Relaxed point defects in Ta2Mo2C3 (C2/m)

Each is one defect in a periodic cell, named by the atoms that it adds and removes. Nearby atoms may have rearranged, and its site needn't be the most stable one. Unless it was free, the lattice is the bulk crystal's, which may come from another functional.

Ag in place of one Mo atom (AgC27Mo17Ta18), relaxed in r2SCAN:
63
Lattice="0 -9.2873 0 -6.2353 4.6436 5.2366 -9.1759 0 -5.26" pbc="T T T"
C -9.17 -6.198 -5.252
C -9.17 -3.089 -5.252
Mo -8.138 -6.179 -3.336
Mo -8.138 -3.109 -3.336
Ag -8.762 0 -3.061
Mo -6.102 -7.742 -1.954
Mo -6.114 -4.644 -1.955
Mo -6.102 -1.545 -1.954
Mo -11.276 -6.175 -1.943
Mo -11.276 -3.112 -1.943
Mo -11.355 0 -1.918
C -2.304 -7.731 -1.31
C -7.411 -6.199 -1.312
C -12.554 -4.644 -1.287
C -2.281 -4.644 -1.287
C -7.411 -3.089 -1.312
C -12.569 -1.564 -1.294
C -2.304 -1.556 -1.31
C -7.343 0 -1.262
C -12.569 1.564 -1.294
Ta -3.742 -6.194 -0.694
Ta -8.881 -4.644 -0.724
Ta -14.008 -3.112 -0.666
Ta -3.742 -3.093 -0.694
Ta -14.009 0 -0.714
Ta -3.739 0 -0.685
Ta -14.008 3.112 -0.666
Ta -8.833 -1.547 -0.636
Ta -8.833 1.547 -0.636
C -10.236 0 -0.052
C -5.12 -7.738 0.003
C -10.267 -6.189 -0.033
C -5.134 -4.644 -0.005
C -10.267 -3.098 -0.033
C -5.12 -1.55 0.003
Ta -1.412 -7.739 0.61
Ta -6.527 -6.186 0.647
Ta -6.527 -3.102 0.647
Ta -11.647 -1.522 0.643
Ta -1.412 -1.548 0.61
Ta -11.647 1.522 0.643
Ta -11.694 -4.644 0.696
Ta -1.388 -4.644 0.681
Ta -6.483 0 0.709
C -7.991 -4.644 1.232
C -13.124 0 1.247
C -2.849 -6.185 1.273
C -13.067 -3.057 1.262
C -2.849 -3.102 1.273
C -7.953 -1.545 1.288
C -2.843 0 1.277
C -7.953 1.545 1.288
C -13.067 3.057 1.262
Mo -4.127 -4.644 1.936
Mo -9.27 -3.09 1.898
Mo -4.125 -1.561 1.927
Mo -9.272 0 1.907
Mo -4.125 1.561 1.927
Mo -9.27 3.09 1.898
Mo -7.294 -4.644 3.253
Mo -7.228 -1.542 3.308
Mo -7.228 1.542 3.308
C -6.262 -4.644 5.165
